Relaxed structures from a DFT study of these cases:
- the reaction ZnCl2* + PEt3(g) → ZnCl2(PEt3)* at a top Zn atom (originally bonded to 3 O) on bare wurtzite ZnO(10-10)
- the reaction ZnCl2(PEt3)* + 2 H* (on O) → Zn vacancy holding 2 H + ZnCl2(PEt3)(g) at a top Zn atom (originally bonded to 3 O) on bare wurtzite ZnO(10-10)
- the reaction Zn* + 2 HCl(g) + PEt3(g) → Zn vacancy holding 2 H + ZnCl2(PEt3)(g) at a top Zn atom (originally bonded to 3 O) on bare wurtzite ZnO(10-10)
- the etch reaction ZnO(s) + 2 HCl(g) + PEt3(g) → ZnCl2(PEt3)(g) + H2O(g) of bulk ZnO (P63mc)
- a top Zn atom (originally bonded to 3 O) carrying 2 Cl (the surface has 2 H on its O atoms) on bare wurtzite ZnO(10-10)
- a top Zn atom (originally bonded to 3 O) carrying 2 Cl and 1 PEt3 (the surface has 2 H on its O atoms) on bare wurtzite ZnO(10-10)

They can include metastable forms and reference structures, such as a clean host or a free molecule. Learned potentials proposed many of the starting structures, and made any amorphous part.

A slab (C6Cl2H17O64PZn64), relaxed in r2SCAN+rVV10 with the first 64 atoms held:
154
Lattice="12.232 0 0 -5.4269 10.9622 0 0 0 30" pbc="T T F"
O 2.527 0.332 6
O 8.643 0.332 6
O 4.228 3.072 6
O 10.344 3.072 6
O -0.187 5.813 6
O 5.929 5.813 6
O 1.514 8.554 6
O 7.63 8.554 6
Zn 0.992 1.289 6.344
Zn 7.108 1.289 6.344
Zn 2.693 4.03 6.344
Zn 8.809 4.03 6.344
Zn -1.722 6.77 6.344
Zn 4.394 6.77 6.344
Zn -0.02 9.511 6.344
Zn 6.096 9.511 6.344
Zn 3.892 1.382 6.815
Zn 10.008 1.382 6.815
Zn -0.522 4.123 6.815
Zn 5.593 4.123 6.815
Zn 1.179 6.863 6.815
Zn 7.295 6.863 6.815
Zn -3.236 9.604 6.815
Zn 2.88 9.604 6.815
O 5.562 0.35 6.964
O 11.678 0.35 6.964
O 1.147 3.091 6.964
O 7.263 3.091 6.964
O 2.848 5.832 6.964
O 8.964 5.832 6.964
O -1.566 8.572 6.964
O 4.55 8.572 6.964
O 3.349 1.715 8.765
O 9.465 1.715 8.765
O -1.066 4.455 8.765
O 5.05 4.455 8.765
O 0.635 7.196 8.765
O 6.751 7.196 8.765
O -3.779 9.936 8.765
O 2.336 9.936 8.765
Zn 6.102 0.01 8.878
Zn 12.218 0.01 8.878
Zn 1.687 2.75 8.878
Zn 7.803 2.75 8.878
Zn 3.389 5.491 8.878
Zn 9.505 5.491 8.878
Zn -1.026 8.231 8.878
Zn 5.09 8.231 8.878
Zn 3.021 0.02 9.675
Zn 9.136 0.02 9.675
Zn 4.722 2.76 9.675
Zn 10.838 2.76 9.675
Zn 0.307 5.501 9.675
Zn 6.423 5.501 9.675
Zn 2.008 8.242 9.675
Zn 8.124 8.242 9.675
O 0.285 1.722 9.758
O 6.401 1.722 9.758
O 1.986 4.463 9.758
O 8.102 4.463 9.758
O -2.428 7.203 9.758
O 3.688 7.203 9.758
O -0.727 9.944 9.758
O 5.389 9.944 9.758
O 5.866 5.812 11.549
O 7.588 8.578 11.538
O 2.496 0.384 11.55
O 8.602 0.354 11.558
Zn 0.806 1.4 11.648
Zn 6.918 1.401 11.647
O 4.209 3.08 11.612
O 10.317 3.08 11.565
Zn 2.53 4.122 11.645
Zn 8.628 4.102 11.632
O -0.206 5.819 11.558
Zn -1.875 6.86 11.609
Zn 4.206 6.877 11.648
O 1.492 8.57 11.562
Zn -0.173 9.632 11.633
Zn 5.913 9.614 11.65
Zn 10.011 1.365 12.448
Zn -0.529 4.119 12.448
Zn 7.303 6.837 12.354
Zn 1.179 6.864 12.441
Zn -3.211 9.604 12.357
Zn 2.892 9.604 12.447
Zn 3.872 1.364 12.529
Zn 5.595 4.146 12.529
O 8.966 5.824 12.482
O -1.566 8.565 12.482
O 11.68 0.341 12.57
O 5.551 0.353 12.556
O 1.141 3.094 12.575
O 7.25 3.093 12.557
O 2.839 5.822 12.574
O 4.55 8.563 12.572
O 6.729 7.126 14.241
O 9.446 1.731 14.347
O 0.526 7.202 14.339
O -3.719 9.983 14.25
O 2.316 9.952 14.344
O -1.123 4.548 14.356
Zn 9.412 5.61 14.412
Zn -1.171 8.257 14.414
Zn 6.056 0.022 14.5
Zn 12.211 0.002 14.537
O 3.349 1.632 14.475
Zn 1.7 2.711 14.516
Zn 7.775 2.789 14.498
O 5.121 4.498 14.474
Zn 3.421 5.497 14.518
Zn 5.079 8.234 14.544
H 7.556 7.473 14.637
H -3.654 9.083 14.638
Zn -1.263 2.72 14.94
Zn 0.523 5.366 14.883
Zn 2.084 8.152 14.943
Zn 4.872 2.671 15.003
Zn 3.864 10.888 14.954
O -2.847 7.464 15.076
O 0.26 1.733 15.292
O 6.424 1.711 15.321
O 2.038 4.425 15.311
O 8.183 4.464 15.304
O 3.645 7.222 15.297
O -0.686 9.868 15.295
O 5.399 9.935 15.32
Zn 6.571 5.446 15.407
Zn -2.28 10.87 15.405
H -0.065 6.186 16.825
Zn -3.254 7.723 16.93
H 9.33 4.605 17.178
H -0.057 8.657 17.232
Cl 6.829 6.772 17.334
H -0.481 3.802 17.382
Cl -3.3 10.016 17.365
H 1.525 7.942 17.632
C -0.111 6.563 17.857
C 0.465 7.973 17.909
H 10.591 2.643 18.02
C 9.884 4.68 18.124
C -1.226 3.644 18.167
P -1.879 6.447 18.311
H 0.473 5.859 18.455
H 9.141 4.489 18.906
H 0.415 8.389 18.918
H -0.689 3.634 19.116
C -1.978 6.857 20.09
H -1.7 7.911 20.178
H -3.042 6.805 20.34
H -0.087 6.03 20.788
H -1.462 4.938 20.972
C -1.15 5.982 21.024
H -1.272 6.312 22.057

A slab (C6Cl2H17O64PZn64), relaxed in r2SCAN+rVV10 with the first 64 atoms held:
154
Lattice="12.232 0 0 -5.4269 10.9622 0 0 0 30" pbc="T T F"
O 2.527 0.332 6
O 8.643 0.332 6
O 4.228 3.072 6
O 10.344 3.072 6
O -0.187 5.813 6
O 5.929 5.813 6
O 1.514 8.554 6
O 7.63 8.554 6
Zn 0.992 1.289 6.344
Zn 7.108 1.289 6.344
Zn 2.693 4.03 6.344
Zn 8.809 4.03 6.344
Zn -1.722 6.77 6.344
Zn 4.394 6.77 6.344
Zn -0.02 9.511 6.344
Zn 6.096 9.511 6.344
Zn 3.892 1.382 6.815
Zn 10.008 1.382 6.815
Zn -0.522 4.123 6.815
Zn 5.593 4.123 6.815
Zn 1.179 6.863 6.815
Zn 7.295 6.863 6.815
Zn -3.236 9.604 6.815
Zn 2.88 9.604 6.815
O 5.562 0.35 6.964
O 11.678 0.35 6.964
O 1.147 3.091 6.964
O 7.263 3.091 6.964
O 2.848 5.832 6.964
O 8.964 5.832 6.964
O -1.566 8.572 6.964
O 4.55 8.572 6.964
O 3.349 1.715 8.765
O 9.465 1.715 8.765
O -1.066 4.455 8.765
O 5.05 4.455 8.765
O 0.635 7.196 8.765
O 6.751 7.196 8.765
O -3.779 9.936 8.765
O 2.336 9.936 8.765
Zn 6.102 0.01 8.878
Zn 12.218 0.01 8.878
Zn 1.687 2.75 8.878
Zn 7.803 2.75 8.878
Zn 3.389 5.491 8.878
Zn 9.505 5.491 8.878
Zn -1.026 8.231 8.878
Zn 5.09 8.231 8.878
Zn 3.021 0.02 9.675
Zn 9.136 0.02 9.675
Zn 4.722 2.76 9.675
Zn 10.838 2.76 9.675
Zn 0.307 5.501 9.675
Zn 6.423 5.501 9.675
Zn 2.008 8.242 9.675
Zn 8.124 8.242 9.675
O 0.285 1.722 9.758
O 6.401 1.722 9.758
O 1.986 4.463 9.758
O 8.102 4.463 9.758
O -2.428 7.203 9.758
O 3.688 7.203 9.758
O -0.727 9.944 9.758
O 5.389 9.944 9.758
O 7.587 8.574 11.524
O 2.497 0.348 11.567
O 8.587 0.367 11.555
Zn 0.818 1.38 11.642
Zn 6.9 1.4 11.634
O 4.213 3.067 11.616
O 10.308 3.086 11.558
Zn 2.539 4.121 11.639
Zn 8.628 4.123 11.618
O -0.201 5.822 11.562
O 5.897 5.828 11.554
Zn -1.878 6.858 11.611
Zn 4.237 6.89 11.65
O 1.481 8.574 11.553
Zn -0.188 9.626 11.641
Zn 5.92 9.608 11.648
Zn 10.008 1.366 12.424
Zn -0.508 4.104 12.423
Zn 1.21 6.858 12.433
Zn -3.215 9.564 12.383
Zn 2.875 9.61 12.44
Zn 3.858 1.355 12.538
O 7.237 3.111 12.541
Zn 5.57 4.176 12.521
O 8.954 5.824 12.502
Zn 7.274 6.895 12.493
O -1.558 8.546 12.521
O 11.669 0.35 12.564
O 5.547 0.356 12.561
O 1.157 3.077 12.562
O 2.87 5.815 12.563
O 4.533 8.588 12.563
O 9.434 1.74 14.341
O -1.119 4.48 14.32
O 0.642 7.216 14.332
O 6.836 7.258 14.311
O -3.824 9.854 14.259
O 2.285 9.957 14.342
Zn 7.714 2.668 14.391
Zn -2.75 5.647 14.358
Zn -1.062 8.263 14.444
Zn 6.026 0.023 14.51
O 3.316 1.596 14.483
Zn 1.7 2.731 14.511
O 5.13 4.483 14.483
Zn 3.41 5.497 14.517
Zn 5.191 8.234 14.522
Zn 6.753 10.958 14.525
H -4.066 8.963 14.588
Zn -1.219 2.663 14.903
Zn 0.459 5.403 14.9
Zn 2.21 8.142 14.946
Zn 3.834 10.882 14.942
Zn 4.824 2.66 15.014
O 8.119 4.437 15.247
O 0.297 1.703 15.305
O 1.998 4.453 15.297
Zn 6.476 5.689 15.283
O 3.751 7.201 15.312
O -0.74 9.92 15.296
O 5.363 9.959 15.335
O 6.397 1.717 15.356
O -2.305 7.152 15.372
Zn -2.4 10.796 15.383
H 8.297 4.357 16.192
H -1.879 4.668 16.955
Zn -3.07 7.652 17.005
H 0.118 9.04 17.131
H 0.296 6.533 17.199
Cl -3.389 9.947 17.352
Cl 7.185 6.398 17.46
H 1.758 8.516 17.6
H -0.317 4.255 17.663
C -1.391 4.294 17.861
C 0.704 8.53 17.904
H 10.509 3.27 18.041
C 0.224 7.101 18.133
P -1.524 6.967 18.664
H 0.651 9.127 18.817
H 0.85 6.574 18.861
C -1.718 5.188 19.06
H 9.472 5.056 19.363
H -1.086 4.925 19.914
H -1.632 8.92 20.005
C -1.64 7.856 20.258
H -2.646 7.65 20.638
H 0.424 7.774 20.941
C -0.576 7.528 21.299
H -0.585 6.472 21.57
H -0.749 8.102 22.21

A slab (C6Cl2H17O64PZn64), relaxed in r2SCAN+rVV10 with the first 64 atoms held:
154
Lattice="12.232 0 0 -5.4269 10.9622 0 0 0 30" pbc="T T F"
O 2.527 0.332 6
O 8.643 0.332 6
O 4.228 3.072 6
O 10.344 3.072 6
O -0.187 5.813 6
O 5.929 5.813 6
O 1.514 8.554 6
O 7.63 8.554 6
Zn 0.992 1.289 6.344
Zn 7.108 1.289 6.344
Zn 2.693 4.03 6.344
Zn 8.809 4.03 6.344
Zn -1.722 6.77 6.344
Zn 4.394 6.77 6.344
Zn -0.02 9.511 6.344
Zn 6.096 9.511 6.344
Zn 3.892 1.382 6.815
Zn 10.008 1.382 6.815
Zn -0.522 4.123 6.815
Zn 5.593 4.123 6.815
Zn 1.179 6.863 6.815
Zn 7.295 6.863 6.815
Zn -3.236 9.604 6.815
Zn 2.88 9.604 6.815
O 5.562 0.35 6.964
O 11.678 0.35 6.964
O 1.147 3.091 6.964
O 7.263 3.091 6.964
O 2.848 5.832 6.964
O 8.964 5.832 6.964
O -1.566 8.572 6.964
O 4.55 8.572 6.964
O 3.349 1.715 8.765
O 9.465 1.715 8.765
O -1.066 4.455 8.765
O 5.05 4.455 8.765
O 0.635 7.196 8.765
O 6.751 7.196 8.765
O -3.779 9.936 8.765
O 2.336 9.936 8.765
Zn 6.102 0.01 8.878
Zn 12.218 0.01 8.878
Zn 1.687 2.75 8.878
Zn 7.803 2.75 8.878
Zn 3.389 5.491 8.878
Zn 9.505 5.491 8.878
Zn -1.026 8.231 8.878
Zn 5.09 8.231 8.878
Zn 3.021 0.02 9.675
Zn 9.136 0.02 9.675
Zn 4.722 2.76 9.675
Zn 10.838 2.76 9.675
Zn 0.307 5.501 9.675
Zn 6.423 5.501 9.675
Zn 2.008 8.242 9.675
Zn 8.124 8.242 9.675
O 0.285 1.722 9.758
O 6.401 1.722 9.758
O 1.986 4.463 9.758
O 8.102 4.463 9.758
O -2.428 7.203 9.758
O 3.688 7.203 9.758
O -0.727 9.944 9.758
O 5.389 9.944 9.758
O 7.587 8.571 11.523
O 2.497 0.35 11.564
O 8.586 0.367 11.555
Zn 0.815 1.379 11.642
Zn 6.899 1.4 11.636
O 4.213 3.067 11.616
O 10.307 3.086 11.558
Zn 2.538 4.121 11.639
Zn 8.628 4.125 11.62
O -0.202 5.824 11.561
O 5.897 5.829 11.554
Zn -1.881 6.859 11.613
Zn 4.238 6.892 11.649
O 1.481 8.575 11.554
Zn -0.186 9.625 11.64
Zn 5.921 9.607 11.648
Zn 10.008 1.366 12.424
Zn -0.511 4.107 12.422
Zn 1.206 6.86 12.432
Zn -3.214 9.564 12.374
Zn 2.875 9.612 12.44
Zn 3.86 1.353 12.535
O 7.239 3.11 12.542
Zn 5.573 4.176 12.518
O 8.956 5.822 12.511
Zn 7.276 6.894 12.495
O -1.554 8.547 12.525
O 11.668 0.349 12.565
O 5.548 0.353 12.565
O 1.154 3.078 12.558
O 2.868 5.817 12.56
O 4.531 8.59 12.563
O -3.822 9.857 14.245
O 9.429 1.743 14.339
O -1.114 4.492 14.323
O 0.634 7.212 14.335
O 6.825 7.255 14.309
O 2.282 9.96 14.343
Zn 7.709 2.67 14.394
Zn -2.743 5.658 14.373
Zn 6.02 0.021 14.516
O 3.32 1.585 14.479
Zn 1.703 2.719 14.501
O 5.139 4.479 14.481
Zn 3.422 5.497 14.509
Zn 5.188 8.236 14.523
Zn -1.071 8.261 14.451
Zn 6.754 10.956 14.53
H -4.048 8.964 14.579
Zn -1.227 2.671 14.895
Zn 0.488 5.385 14.885
Zn 2.207 8.143 14.934
Zn 3.832 10.885 14.943
Zn 4.819 2.661 15.014
O 0.289 1.709 15.297
O 2.024 4.435 15.285
O 8.127 4.436 15.256
Zn 6.482 5.686 15.284
O 3.744 7.201 15.307
O -0.736 9.913 15.323
O 5.359 9.96 15.335
O 6.392 1.717 15.358
O -2.364 7.195 15.366
Zn -2.403 10.791 15.384
H 8.296 4.355 16.202
H 0.017 6.245 16.889
Zn -3.141 7.67 17.012
H -1.938 4.698 17.208
H -0.46 9.255 17.336
Cl -3.488 9.995 17.312
H -0.409 3.817 17.434
Cl 7.168 6.399 17.469
H 1.645 7.895 17.557
C -1.05 4.606 17.839
C -0.298 5.929 17.894
H 1.829 9.512 18.224
C -0.201 8.8 18.302
C 1.307 8.562 18.357
H 0.619 5.839 18.481
P -1.305 7.344 18.477
H -1.376 4.286 18.831
H -0.52 9.515 19.067
H 1.646 8.123 19.296
H -2.207 6.161 20.335
C -1.587 7.06 20.264
H -2.226 7.887 20.591
H 0.309 6.141 20.821
C -0.349 6.949 21.146
H 0.227 7.874 21.139
H -0.635 6.745 22.179

A slab (C6Cl2H17O64PZn64), relaxed in r2SCAN+rVV10 with the first 64 atoms held:
154
Lattice="12.232 0 0 -5.4269 10.9622 0 0 0 30" pbc="T T F"
O 2.527 0.332 6
O 8.643 0.332 6
O 4.228 3.072 6
O 10.344 3.072 6
O -0.187 5.813 6
O 5.929 5.813 6
O 1.514 8.554 6
O 7.63 8.554 6
Zn 0.992 1.289 6.344
Zn 7.108 1.289 6.344
Zn 2.693 4.03 6.344
Zn 8.809 4.03 6.344
Zn -1.722 6.77 6.344
Zn 4.394 6.77 6.344
Zn -0.02 9.511 6.344
Zn 6.096 9.511 6.344
Zn 3.892 1.382 6.815
Zn 10.008 1.382 6.815
Zn -0.522 4.123 6.815
Zn 5.593 4.123 6.815
Zn 1.179 6.863 6.815
Zn 7.295 6.863 6.815
Zn -3.236 9.604 6.815
Zn 2.88 9.604 6.815
O 5.562 0.35 6.964
O 11.678 0.35 6.964
O 1.147 3.091 6.964
O 7.263 3.091 6.964
O 2.848 5.832 6.964
O 8.964 5.832 6.964
O -1.566 8.572 6.964
O 4.55 8.572 6.964
O 3.349 1.715 8.765
O 9.465 1.715 8.765
O -1.066 4.455 8.765
O 5.05 4.455 8.765
O 0.635 7.196 8.765
O 6.751 7.196 8.765
O -3.779 9.936 8.765
O 2.336 9.936 8.765
Zn 6.102 0.01 8.878
Zn 12.218 0.01 8.878
Zn 1.687 2.75 8.878
Zn 7.803 2.75 8.878
Zn 3.389 5.491 8.878
Zn 9.505 5.491 8.878
Zn -1.026 8.231 8.878
Zn 5.09 8.231 8.878
Zn 3.021 0.02 9.675
Zn 9.136 0.02 9.675
Zn 4.722 2.76 9.675
Zn 10.838 2.76 9.675
Zn 0.307 5.501 9.675
Zn 6.423 5.501 9.675
Zn 2.008 8.242 9.675
Zn 8.124 8.242 9.675
O 0.285 1.722 9.758
O 6.401 1.722 9.758
O 1.986 4.463 9.758
O 8.102 4.463 9.758
O -2.428 7.203 9.758
O 3.688 7.203 9.758
O -0.727 9.944 9.758
O 5.389 9.944 9.758
O 7.598 8.589 11.533
O 8.606 0.346 11.564
O 2.483 0.38 11.555
Zn 6.928 1.396 11.644
O 4.186 3.076 11.594
O 10.31 3.086 11.566
Zn 8.621 4.12 11.633
O -0.202 5.824 11.564
O 5.902 5.82 11.551
Zn 4.213 6.85 11.626
Zn -1.868 6.872 11.608
O 1.498 8.579 11.56
Zn -0.158 9.643 11.629
Zn 0.786 1.386 11.661
Zn 2.517 4.131 11.656
Zn 5.902 9.599 11.658
Zn -0.533 4.121 12.448
Zn 1.19 6.874 12.435
Zn 7.336 6.876 12.404
Zn -3.203 9.6 12.367
Zn 2.937 9.574 12.446
Zn 3.864 1.364 12.519
Zn 10.001 1.372 12.45
O 7.244 3.097 12.546
Zn 5.579 4.138 12.479
O 8.965 5.842 12.49
O 4.555 8.522 12.536
O -1.548 8.575 12.482
O 11.66 0.324 12.609
O 5.551 0.365 12.557
O 1.132 3.089 12.575
O 2.845 5.829 12.604
H 5.534 7.644 13.548
O 6.31 7.31 14.099
O 0.599 7.219 14.345
O -3.758 9.911 14.265
O 2.342 9.952 14.344
O 9.44 1.754 14.356
O -1.129 4.535 14.361
O 5.041 4.475 14.405
Zn 9.434 5.636 14.421
Zn -1.092 8.283 14.402
Zn 6.081 0.037 14.493
O 3.336 1.621 14.464
Zn 1.703 2.726 14.519
Zn 7.772 2.831 14.491
Zn 3.399 5.54 14.555
H -3.731 8.987 14.603
Zn 6.77 10.917 14.56
Zn -1.23 2.699 14.932
Zn 0.495 5.391 14.898
Zn 4.87 2.657 14.982
Zn 2.161 8.163 14.959
Zn 3.864 10.906 14.963
Zn 6.502 5.579 15.08
O -2.696 7.438 15.093
O 8.065 4.576 15.216
O 0.281 1.704 15.283
O 6.439 1.731 15.317
O 2.011 4.445 15.319
O -0.669 9.902 15.298
Zn -2.302 10.844 15.364
O 3.625 7.191 15.556
O 5.385 10.052 15.578
Zn 5.222 8.205 15.656
Zn -3.218 7.755 16.862
H 9.349 4.281 16.991
H -0.198 6.011 17.108
H -0.016 8.555 17.091
Cl 6.713 6.993 17.163
Cl -3.298 10.039 17.365
H 1.524 7.76 17.512
H -1.223 3.915 17.559
C 0.492 7.932 17.836
C 9.96 4.007 17.858
C -0.199 6.588 18.042
H 9.633 3.021 18.193
P -1.957 6.721 18.533
H 0.329 5.97 18.775
H 0.541 8.503 18.766
C -2.437 5.018 18.994
H 8.748 5.066 19.307
H -1.77 8.725 19.786
H -1.845 4.722 19.866
C -1.976 7.693 20.081
H -3.015 7.686 20.424
H 0.012 7.254 20.85
C -1.027 7.228 21.18
H -1.25 6.214 21.511
H -1.111 7.883 22.049

A slab (C6Cl2H17O64PZn64), relaxed in r2SCAN+rVV10 with the first 64 atoms held:
154
Lattice="12.232 0 0 -5.4269 10.9622 0 0 0 30" pbc="T T F"
O 2.527 0.332 6
O 8.643 0.332 6
O 4.228 3.072 6
O 10.344 3.072 6
O -0.187 5.813 6
O 5.929 5.813 6
O 1.514 8.554 6
O 7.63 8.554 6
Zn 0.992 1.289 6.344
Zn 7.108 1.289 6.344
Zn 2.693 4.03 6.344
Zn 8.809 4.03 6.344
Zn -1.722 6.77 6.344
Zn 4.394 6.77 6.344
Zn -0.02 9.511 6.344
Zn 6.096 9.511 6.344
Zn 3.892 1.382 6.815
Zn 10.008 1.382 6.815
Zn -0.522 4.123 6.815
Zn 5.593 4.123 6.815
Zn 1.179 6.863 6.815
Zn 7.295 6.863 6.815
Zn -3.236 9.604 6.815
Zn 2.88 9.604 6.815
O 5.562 0.35 6.964
O 11.678 0.35 6.964
O 1.147 3.091 6.964
O 7.263 3.091 6.964
O 2.848 5.832 6.964
O 8.964 5.832 6.964
O -1.566 8.572 6.964
O 4.55 8.572 6.964
O 3.349 1.715 8.765
O 9.465 1.715 8.765
O -1.066 4.455 8.765
O 5.05 4.455 8.765
O 0.635 7.196 8.765
O 6.751 7.196 8.765
O -3.779 9.936 8.765
O 2.336 9.936 8.765
Zn 6.102 0.01 8.878
Zn 12.218 0.01 8.878
Zn 1.687 2.75 8.878
Zn 7.803 2.75 8.878
Zn 3.389 5.491 8.878
Zn 9.505 5.491 8.878
Zn -1.026 8.231 8.878
Zn 5.09 8.231 8.878
Zn 3.021 0.02 9.675
Zn 9.136 0.02 9.675
Zn 4.722 2.76 9.675
Zn 10.838 2.76 9.675
Zn 0.307 5.501 9.675
Zn 6.423 5.501 9.675
Zn 2.008 8.242 9.675
Zn 8.124 8.242 9.675
O 0.285 1.722 9.758
O 6.401 1.722 9.758
O 1.986 4.463 9.758
O 8.102 4.463 9.758
O -2.428 7.203 9.758
O 3.688 7.203 9.758
O -0.727 9.944 9.758
O 5.389 9.944 9.758
O 1.461 8.57 11.547
O 2.493 0.326 11.561
O 8.591 0.338 11.562
Zn 0.831 1.382 11.645
Zn 6.913 1.389 11.648
O 4.205 3.097 11.576
O 10.316 3.094 11.558
Zn 8.632 4.117 11.63
O -0.194 5.828 11.565
O 5.91 5.835 11.568
Zn 4.222 6.848 11.617
Zn -1.866 6.871 11.62
O 7.591 8.558 11.552
Zn -0.214 9.624 11.642
Zn 5.949 9.639 11.616
Zn 2.521 4.131 11.65
Zn 9.993 1.378 12.423
Zn -0.506 4.115 12.435
Zn 7.336 6.842 12.425
Zn 3.866 1.379 12.462
O 7.261 3.086 12.549
Zn 5.605 4.137 12.487
O 8.99 5.821 12.53
Zn 1.191 6.881 12.471
O -1.577 8.555 12.545
O 4.538 8.578 12.47
Zn -3.275 9.578 12.526
Zn 2.84 9.588 12.457
O 5.542 0.348 12.566
O 11.659 0.361 12.552
O 1.153 3.078 12.576
O 2.855 5.836 12.571
O 9.444 1.74 14.334
O -1.074 4.469 14.347
Zn 5.147 8.304 14.299
O 3.352 1.704 14.388
O 5.093 4.505 14.379
Zn 9.434 5.446 14.427
O 0.613 7.211 14.355
O 6.814 7.18 14.37
Zn -1.065 8.285 14.447
O -3.806 9.899 14.353
O 2.296 9.904 14.354
Zn 6.061 0.024 14.518
Zn 1.685 2.738 14.537
Zn 7.766 2.789 14.499
Zn 3.407 5.507 14.493
Zn -5.396 10.945 14.481
H 7.558 7.715 14.711
Zn -1.228 2.657 14.933
Zn 3.816 10.902 14.916
Zn 4.88 2.69 14.976
Zn 0.484 5.405 14.953
Zn -2.307 10.819 14.975
O 3.765 7.292 15.233
O 6.419 1.717 15.325
O 2.031 4.466 15.312
O 8.124 4.455 15.346
O -2.427 7.162 15.268
Zn 2 8.211 15.261
O 5.368 9.934 15.262
O 0.287 1.695 15.358
Zn 6.517 5.415 15.4
O -0.718 9.923 15.353
H -2.404 7.155 16.228
H 7.299 9.017 16.622
H 3.061 10.835 17.024
H 11.001 0.565 17.05
Zn 4.247 7.707 17.064
H 1.054 0.332 17.415
Cl 5.595 5.821 17.482
H 8.756 1.515 17.626
Cl 1.947 8.006 17.592
C 7.255 9.223 17.694
C 8.964 0.461 17.821
H -3.051 10.184 17.809
C 10.464 0.201 17.928
C -4.097 10.427 18.021
P 5.48 9.393 18.12
H 7.596 8.321 18.211
H 8.428 0.176 18.728
H 10.875 0.727 18.796
H -4.154 10.713 19.073
C 5.406 9.206 19.947
H 4.728 7.148 20.094
H 6.477 7.315 20.132
H 4.443 9.626 20.251
H 6.18 9.853 20.375
C 5.544 7.776 20.456
H 5.522 7.759 21.546

A slab (C6Cl2H17O64PZn64), relaxed in r2SCAN+rVV10 with the first 64 atoms held:
154
Lattice="12.232 0 0 -5.4269 10.9622 0 0 0 30" pbc="T T F"
O 2.527 0.332 6
O 8.643 0.332 6
O 4.228 3.072 6
O 10.344 3.072 6
O -0.187 5.813 6
O 5.929 5.813 6
O 1.514 8.554 6
O 7.63 8.554 6
Zn 0.992 1.289 6.344
Zn 7.108 1.289 6.344
Zn 2.693 4.03 6.344
Zn 8.809 4.03 6.344
Zn -1.722 6.77 6.344
Zn 4.394 6.77 6.344
Zn -0.02 9.511 6.344
Zn 6.096 9.511 6.344
Zn 3.892 1.382 6.815
Zn 10.008 1.382 6.815
Zn -0.522 4.123 6.815
Zn 5.593 4.123 6.815
Zn 1.179 6.863 6.815
Zn 7.295 6.863 6.815
Zn -3.236 9.604 6.815
Zn 2.88 9.604 6.815
O 5.562 0.35 6.964
O 11.678 0.35 6.964
O 1.147 3.091 6.964
O 7.263 3.091 6.964
O 2.848 5.832 6.964
O 8.964 5.832 6.964
O -1.566 8.572 6.964
O 4.55 8.572 6.964
O 3.349 1.715 8.765
O 9.465 1.715 8.765
O -1.066 4.455 8.765
O 5.05 4.455 8.765
O 0.635 7.196 8.765
O 6.751 7.196 8.765
O -3.779 9.936 8.765
O 2.336 9.936 8.765
Zn 6.102 0.01 8.878
Zn 12.218 0.01 8.878
Zn 1.687 2.75 8.878
Zn 7.803 2.75 8.878
Zn 3.389 5.491 8.878
Zn 9.505 5.491 8.878
Zn -1.026 8.231 8.878
Zn 5.09 8.231 8.878
Zn 3.021 0.02 9.675
Zn 9.136 0.02 9.675
Zn 4.722 2.76 9.675
Zn 10.838 2.76 9.675
Zn 0.307 5.501 9.675
Zn 6.423 5.501 9.675
Zn 2.008 8.242 9.675
Zn 8.124 8.242 9.675
O 0.285 1.722 9.758
O 6.401 1.722 9.758
O 1.986 4.463 9.758
O 8.102 4.463 9.758
O -2.428 7.203 9.758
O 3.688 7.203 9.758
O -0.727 9.944 9.758
O 5.389 9.944 9.758
O 1.457 8.574 11.542
O 2.491 0.315 11.571
O 8.591 0.346 11.562
Zn 0.83 1.377 11.644
Zn 6.912 1.397 11.649
O 4.207 3.095 11.576
O 10.314 3.091 11.554
Zn 2.522 4.129 11.648
Zn 8.634 4.122 11.634
O -0.193 5.828 11.563
O 5.912 5.836 11.57
Zn 4.223 6.847 11.614
Zn -1.863 6.87 11.623
O 7.589 8.558 11.552
Zn -0.217 9.625 11.642
Zn 5.945 9.636 11.614
Zn 9.995 1.379 12.427
Zn -0.502 4.112 12.429
Zn 7.34 6.84 12.423
Zn 3.864 1.38 12.461
O 7.257 3.095 12.549
Zn 5.598 4.143 12.495
O 8.993 5.825 12.541
Zn 1.201 6.878 12.462
O 4.522 8.585 12.458
Zn -3.273 9.566 12.529
Zn 2.826 9.598 12.455
O 5.541 0.352 12.563
O 11.662 0.354 12.559
O 1.156 3.072 12.568
O 2.862 5.831 12.566
O -1.574 8.553 12.554
O 9.441 1.746 14.338
O -1.082 4.434 14.325
O 0.649 7.229 14.333
Zn 5.106 8.303 14.286
O 3.334 1.713 14.386
O 5.064 4.517 14.384
Zn 9.44 5.441 14.442
O 6.805 7.22 14.358
O -3.811 9.817 14.382
O 2.293 9.915 14.356
Zn 6.057 0.036 14.518
Zn 1.672 2.767 14.535
Zn 7.766 2.804 14.499
Zn 3.363 5.507 14.501
Zn -1.028 8.3 14.451
Zn -5.39 10.912 14.479
H 7.487 7.853 14.66
Zn -1.205 2.63 14.926
Zn 3.814 10.91 14.921
Zn 4.872 2.695 14.972
Zn 0.401 5.453 14.991
Zn -2.341 10.834 14.963
O 3.761 7.286 15.248
O 0.309 1.662 15.345
O 6.414 1.731 15.32
O 1.965 4.497 15.312
O 8.087 4.486 15.326
Zn 2.007 8.222 15.27
O 5.359 9.925 15.262
O -0.743 9.953 15.341
Zn 6.485 5.446 15.393
O -2.069 6.967 15.402
H -2.569 7.295 16.153
H 7.301 9.03 16.644
H 11.021 0.574 17.046
H 3.074 10.863 17.032
Zn 4.253 7.732 17.071
H 1.071 0.341 17.437
Cl 5.607 5.851 17.491
H 8.785 1.548 17.617
Cl 1.962 8.063 17.602
C 7.261 9.236 17.716
C 8.984 0.494 17.822
H -3.04 10.188 17.835
C 10.482 0.223 17.928
C -4.085 10.435 18.043
P 5.484 9.413 18.135
H 7.595 8.331 18.234
H 8.447 0.222 18.733
H 10.899 0.753 18.791
H -4.143 10.721 19.096
C 5.401 9.231 19.961
H 4.7 7.181 20.107
H 6.451 7.328 20.151
H 4.439 9.66 20.26
H 6.178 9.871 20.392
C 5.521 7.8 20.471
H 5.495 7.783 21.561
